Relaxed structures from a DFT study of a free-standing (101) film of 5 cation layers cut from tetragonal (P42/nmc) ZrO2; indexed on a 3.6 × 3.6 × 5.2 Å cell, with 4 HF taken up on each face per 45 Å² cell

They can include metastable forms, forms that only their symmetry keeps from distorting, and reference structures, such as a clean host or a free molecule. Many lattices were held, and may come from another functional. Learned potentials proposed many of the starting structures, and made any amorphous part.

A film (8 F, 8 H, 40 O and 20 Zr atoms), relaxed in r2SCAN+rVV10:
76
Lattice="7.1895 0 0 3.5947 6.3247 0 0 0 31.1" pbc="T T F"
H 4.329 3.619 6.99
H 7.924 3.619 6.99
H 2.963 2.954 7.303
H 6.557 2.954 7.304
O 3.462 3.798 7.374
O 7.057 3.798 7.374
F 1.92 1.664 7.591
F 5.515 1.664 7.591
F 0.108 0 8.652
F 3.703 0 8.652
O 5.343 3.627 9.324
O 8.938 3.627 9.324
Zr 1.74 1.432 9.565
Zr 5.334 1.432 9.565
Zr 3.529 4.485 9.653
Zr 7.124 4.485 9.653
O 3.551 2.121 10.214
O 7.146 2.121 10.214
O 5.466 5.898 10.473
O 9.061 5.898 10.473
O 3.614 4.369 11.684
O 7.209 4.369 11.684
O 1.771 1.663 12.025
O 5.365 1.663 12.025
Zr 5.386 5.695 12.548
Zr 8.981 5.695 12.548
Zr 3.567 2.494 12.608
Zr 7.161 2.494 12.608
O 3.585 0.196 13.16
O 7.18 0.196 13.16
O 5.403 3.827 13.476
O 8.998 3.827 13.476
O 3.597 2.347 14.657
O 7.192 2.347 14.657
O 5.384 5.962 14.96
O 8.979 5.962 14.961
Zr 5.384 3.664 15.532
Zr 8.979 3.664 15.532
Zr 3.587 0.472 15.562
Zr 7.182 0.472 15.562
O 3.587 4.499 16.135
O 7.181 4.499 16.135
O 1.8 1.789 16.438
O 5.394 1.789 16.438
O 3.607 0.309 17.619
O 7.202 0.309 17.619
O 5.382 3.94 17.935
O 8.977 3.94 17.935
Zr 1.767 1.642 18.487
Zr 5.362 1.642 18.487
Zr 3.588 4.766 18.547
Zr 7.183 4.766 18.547
O 3.566 2.473 19.071
O 7.161 2.473 19.07
O 5.413 6.093 19.411
O 9.008 6.093 19.411
O 3.672 4.563 20.622
O 7.267 4.563 20.622
O 1.75 2.016 20.882
O 5.345 2.016 20.882
Zr 5.322 5.979 21.443
Zr 8.917 5.978 21.443
Zr 3.533 2.706 21.53
Zr 7.128 2.706 21.531
O 3.542 0.51 21.772
O 7.137 0.51 21.773
F 5.504 4.139 22.444
F 9.099 4.139 22.444
F 3.72 2.475 23.504
F 7.314 2.475 23.504
O 1.66 0.337 23.722
O 5.254 0.336 23.723
H 1.164 1.183 23.793
H 4.759 1.183 23.793
H 2.527 0.511 24.108
H 6.121 0.508 24.11

A film (8 F, 8 H, 40 O and 20 Zr atoms), relaxed in r2SCAN+rVV10:
76
Lattice="7.1895 0 0 3.5947 6.3247 0 0 0 31.3" pbc="T T F"
H 4.336 3.621 6.992
H 7.928 3.627 6.99
H 2.969 2.957 7.305
H 6.564 2.957 7.306
O 3.469 3.801 7.376
O 7.061 3.803 7.376
F 1.928 1.666 7.59
F 5.524 1.666 7.593
F 0.118 0.002 8.654
F 3.711 0.003 8.655
O 5.35 3.63 9.326
O 8.945 3.63 9.323
Zr 1.747 1.434 9.565
Zr 5.342 1.435 9.568
Zr 3.536 4.486 9.655
Zr 7.131 4.487 9.656
O 3.558 2.125 10.215
O 7.154 2.123 10.216
O 5.475 5.902 10.476
O 9.069 5.901 10.475
O 3.622 4.372 11.686
O 7.217 4.371 11.687
O 1.78 1.668 12.029
O 5.374 1.668 12.026
Zr 5.395 5.7 12.55
Zr 8.99 5.699 12.55
Zr 3.576 2.499 12.611
Zr 7.171 2.497 12.612
O 3.595 0.2 13.164
O 7.189 0.2 13.161
O 5.41 3.832 13.479
O 9.007 3.832 13.48
O 3.605 2.352 14.661
O 7.198 2.351 14.661
O 5.394 5.968 14.964
O 8.99 5.968 14.967
Zr 5.396 3.67 15.534
Zr 8.993 3.671 15.536
Zr 3.597 0.477 15.566
Zr 7.193 0.477 15.573
O 3.601 4.503 16.141
O 7.193 4.505 16.136
O 1.803 1.796 16.441
O 5.401 1.796 16.445
O 3.594 0.316 17.625
O 7.202 0.313 17.627
O 5.402 3.949 17.947
O 8.989 3.948 17.938
Zr 1.807 1.646 18.49
Zr 5.4 1.657 18.494
Zr 7.197 4.776 18.548
Zr 3.598 4.765 18.565
O 3.599 2.488 19.051
O 7.202 2.476 19.093
O 5.395 6.098 19.428
O 8.996 6.101 19.408
O 3.57 4.564 20.65
O 7.213 4.586 20.622
O 1.817 2.017 20.908
O 5.393 2.041 20.877
Zr 8.992 5.958 21.432
Zr 7.193 2.716 21.527
Zr 5.409 6.011 21.458
Zr 3.612 2.709 21.58
O 7.184 0.521 21.749
O 3.629 0.52 21.811
F 5.434 4.157 22.439
F 8.931 4.12 22.471
F 7.114 2.408 23.522
F 3.608 2.568 23.535
O 1.786 0.454 23.7
O 5.448 0.125 23.82
H 1.112 1.153 23.818
H 2.63 0.882 23.919
H 5.895 0.978 23.97
H 9.547 5.79 24.31

A film (8 F, 8 H, 40 O and 20 Zr atoms), relaxed in r2SCAN+rVV10:
76
Lattice="7.1895 0 0 3.5947 6.3247 0 0 0 31.5" pbc="T T F"
H 3.044 4.676 6.989
H 3.101 3.163 7.33
H 6.365 3.258 7.384
H 7.884 2.991 7.483
O 3.548 4.016 7.479
O 7.209 3.689 7.603
F 5.392 1.574 7.768
F 1.884 1.735 7.779
F 0.068 0.022 8.832
F 7.159 6.312 8.864
O 5.367 3.623 9.491
O 9 3.622 9.552
Zr 5.384 1.434 9.723
Zr 1.803 1.427 9.774
Zr 7.18 4.457 9.844
Zr 3.598 4.508 9.869
O 3.602 2.103 10.425
O 7.18 2.126 10.394
O 5.38 5.882 10.679
O 9.022 5.903 10.652
O 3.596 4.367 11.894
O 7.197 4.369 11.874
O 1.795 1.667 12.209
O 5.397 1.655 12.249
Zr 8.993 5.702 12.736
Zr 3.596 2.487 12.807
Zr 7.19 2.496 12.812
Zr 5.394 5.692 12.753
O 3.594 0.194 13.357
O 7.196 0.194 13.362
O 5.402 3.827 13.676
O 8.985 3.829 13.674
O 3.597 2.346 14.857
O 7.194 2.346 14.86
O 5.396 5.962 15.165
O 8.99 5.964 15.163
Zr 5.396 3.666 15.734
Zr 8.991 3.667 15.729
Zr 3.599 0.472 15.765
Zr 7.193 0.471 15.771
O 3.599 4.498 16.337
O 7.193 4.5 16.335
O 1.8 1.792 16.64
O 5.397 1.791 16.643
O 3.592 0.311 17.823
O 7.199 0.308 17.825
O 5.4 3.944 18.143
O 8.988 3.943 18.138
Zr 1.805 1.642 18.687
Zr 5.399 1.651 18.693
Zr 7.196 4.77 18.747
Zr 3.596 4.76 18.764
O 3.598 2.482 19.251
O 7.2 2.471 19.291
O 5.393 6.093 19.626
O 8.993 6.096 19.606
O 3.566 4.559 20.847
O 7.209 4.58 20.821
O 1.815 2.012 21.106
O 5.393 2.035 21.075
Zr 8.991 5.954 21.63
Zr 7.193 2.711 21.726
Zr 5.409 6.007 21.656
Zr 3.611 2.704 21.777
O 7.184 0.515 21.948
O 3.628 0.515 22.01
F 5.43 4.152 22.635
F 8.926 4.115 22.667
F 7.11 2.403 23.721
F 3.603 2.564 23.732
O 1.785 0.448 23.898
O 5.446 0.119 24.021
H 1.11 1.146 24.017
H 2.629 0.879 24.117
H 5.895 0.971 24.171
H 9.544 5.783 24.511

A film (8 F, 8 H, 40 O and 20 Zr atoms), relaxed in r2SCAN+rVV10:
76
Lattice="7.1895 0 0 3.5947 6.3247 0 0 0 30.2" pbc="T T F"
H 2.553 2.704 6.983
H 8.242 2.71 6.988
F 5.388 1.497 7.071
O 1.801 2.07 7.118
H 0.119 0.148 7.227
H 3.476 0.139 7.231
F 3.269 4.111 7.291
F 7.518 4.103 7.296
O 0.207 0.184 8.187
O 3.387 0.176 8.191
O 5.39 3.66 8.797
Zr 5.394 1.483 9.015
Zr 3.694 4.624 9.192
Zr 7.088 4.615 9.199
Zr 1.798 1.409 9.279
F 8.99 3.624 9.299
O 3.632 2.164 9.813
O 7.154 2.172 9.806
O 8.991 5.946 9.958
O 5.391 5.843 10.083
O 3.586 4.413 11.259
O 7.201 4.413 11.264
O 1.798 1.667 11.528
O 5.393 1.639 11.666
Zr 3.603 2.527 12.136
Zr 8.99 5.716 12.077
Zr 7.184 2.522 12.151
Zr 5.391 5.671 12.211
O 3.586 0.208 12.744
O 7.2 0.206 12.734
O 5.391 3.806 13.042
O 8.991 3.824 13.02
O 3.59 2.361 14.212
O 7.199 2.353 14.214
O 5.394 5.949 14.505
O 8.988 5.95 14.509
Zr 3.604 0.487 15.08
Zr 7.184 0.476 15.122
Zr 5.385 3.635 15.12
Zr 8.995 3.647 15.077
O 3.597 4.496 15.692
O 7.19 4.496 15.695
O 1.792 1.768 15.986
O 5.4 1.761 15.987
O 3.6 0.315 17.157
O 7.189 0.297 17.179
O 5.404 3.913 17.456
O 8.979 3.915 17.466
Zr 1.806 1.599 18.048
Zr 7.193 4.775 17.989
Zr 5.387 1.593 18.064
Zr 3.594 4.729 18.123
O 3.597 2.482 18.533
O 7.191 2.454 18.672
O 5.384 6.032 18.935
O 8.999 6.033 18.941
O 7.194 4.603 20.117
O 3.594 4.499 20.242
O 1.836 1.948 20.393
O 5.357 1.956 20.386
F 7.189 0.497 20.9
Zr 7.191 2.712 20.921
Zr 5.496 5.83 21
Zr 8.89 5.821 21.008
Zr 3.596 2.637 21.184
O 3.6 0.46 21.404
O 5.603 3.944 22.008
O 8.783 3.936 22.012
F 1.472 0.017 22.903
F 5.723 0.007 22.909
H 5.513 3.979 22.968
H 8.871 3.971 22.973
O 7.188 2.05 23.082
F 3.601 2.625 23.128
H 6.436 1.417 23.217
H 7.936 1.409 23.211

A film (8 F, 8 H, 40 O and 20 Zr atoms), relaxed in r2SCAN+rVV10:
76
Lattice="7.1895 0 0 3.5947 6.3247 0 0 0 30.5" pbc="T T F"
H 4.641 2.718 7.007
H 6.141 2.716 7.006
F 1.796 1.507 7.089
O 5.39 2.08 7.139
H 7.066 0.149 7.248
H 3.712 0.151 7.249
F 3.92 4.115 7.316
F 6.861 4.115 7.315
O 3.799 0.189 8.209
O 6.981 0.189 8.209
O 8.985 3.67 8.818
Zr 1.796 1.494 9.032
Zr 3.493 4.629 9.218
Zr 7.289 4.629 9.217
Zr 5.391 1.42 9.298
F 5.391 3.634 9.321
O 3.557 2.177 9.828
O 7.225 2.176 9.829
O 5.39 5.957 9.979
O 8.985 5.854 10.104
O 3.601 4.421 11.283
O 7.178 4.422 11.281
O 5.392 1.678 11.552
O 1.797 1.652 11.69
Zr 5.392 5.731 12.095
Zr 3.588 2.534 12.171
Zr 7.195 2.535 12.168
Zr 8.987 5.686 12.23
O 3.603 0.216 12.759
O 7.181 0.216 12.762
O 5.39 3.842 13.043
O 8.982 3.821 13.066
O 3.602 2.366 14.235
O 7.173 2.366 14.236
O 5.393 5.967 14.542
O 8.987 5.968 14.532
Zr 3.588 0.492 15.138
Zr 7.198 0.493 15.131
Zr 5.397 3.672 15.096
Zr 8.988 3.665 15.137
O 3.595 4.509 15.713
O 7.195 4.507 15.718
O 1.792 1.792 16.012
O 5.383 1.792 16.017
O 3.569 0.316 17.196
O 7.18 0.322 17.197
O 5.397 3.943 17.509
O 8.995 3.942 17.51
Zr 1.822 1.644 18.073
Zr 5.416 1.652 18.065
Zr 3.602 4.777 18.102
Zr 7.19 4.769 18.132
O 7.209 2.485 18.633
O 3.619 2.47 18.671
O 5.381 6.083 18.981
O 8.95 6.107 18.993
O 3.531 4.583 20.159
O 7.109 4.556 20.224
O 1.827 2 20.421
O 5.431 2.051 20.504
Zr 5.442 5.971 20.999
Zr 9.048 6 21.033
Zr 3.61 2.734 21.097
Zr 7.261 2.705 21.139
O 3.623 0.52 21.328
O 7.25 0.514 21.388
O 9.016 4.097 22.055
F 5.171 4.185 22.074
H 8.978 4.062 23.019
F 3.422 2.301 23.146
F 7.093 2.574 23.101
F 1.951 0.377 23.31
O 5.456 0.388 23.297
H 2.522 1.175 23.335
H 4.703 0.969 23.494
H 6.239 0.95 23.453

A film (8 F, 8 H, 40 O and 20 Zr atoms), relaxed in r2SCAN+rVV10:
76
Lattice="7.1895 0 0 3.5947 6.3247 0 0 0 30.7" pbc="T T F"
H 2.75 3.195 7.016
H 4.286 3.16 6.983
H 6.461 2.962 7.14
O 3.537 3.748 7.176
F 7.033 3.76 7.166
F 5.56 1.836 7.33
H 7.191 0.072 7.45
F 1.888 1.564 7.362
O 7.156 0.04 8.414
F 7.4 6.28 8.404
O 5.365 3.616 9.149
O 8.929 3.624 9.079
Zr 1.729 1.433 9.324
Zr 5.379 1.404 9.38
Zr 3.537 4.463 9.439
Zr 7.143 4.489 9.476
O 3.556 2.087 9.97
O 7.165 2.135 10.048
O 5.464 5.907 10.247
O 9.046 5.878 10.312
O 3.627 4.355 11.478
O 7.198 4.377 11.491
O 1.783 1.653 11.845
O 5.371 1.668 11.799
Zr 5.392 5.698 12.335
Zr 3.576 2.488 12.404
Zr 7.17 2.491 12.408
Zr 8.984 5.688 12.369
O 3.593 0.193 12.966
O 7.184 0.195 12.958
O 5.413 3.827 13.276
O 8.992 3.819 13.276
O 3.603 2.346 14.453
O 7.186 2.341 14.461
O 5.39 5.96 14.763
O 8.988 5.96 14.763
Zr 5.397 3.66 15.33
Zr 8.988 3.661 15.335
Zr 3.592 0.471 15.367
Zr 7.191 0.469 15.363
O 3.596 4.496 15.934
O 7.195 4.495 15.935
O 1.802 1.789 16.238
O 5.385 1.784 16.245
O 3.577 0.303 17.422
O 7.186 0.311 17.423
O 5.396 3.937 17.732
O 8.995 3.936 17.741
Zr 1.82 1.64 18.291
Zr 5.414 1.643 18.294
Zr 3.6 4.767 18.33
Zr 7.192 4.757 18.362
O 3.619 2.462 18.9
O 7.207 2.477 18.853
O 5.386 6.078 19.207
O 8.957 6.1 19.221
O 3.538 4.577 20.387
O 7.119 4.548 20.451
O 1.823 1.996 20.65
O 5.433 2.043 20.729
Zr 5.439 5.965 21.223
Zr 3.609 2.726 21.319
Zr 9.046 5.993 21.26
Zr 7.26 2.698 21.375
O 3.623 0.514 21.55
O 7.249 0.507 21.62
O 9.021 4.091 22.285
F 5.183 4.175 22.295
H 8.987 4.057 23.249
F 7.1 2.566 23.336
F 3.427 2.294 23.368
F 1.956 0.368 23.533
O 5.452 0.382 23.523
H 2.526 1.166 23.558
H 6.239 0.938 23.682
H 4.702 0.969 23.717
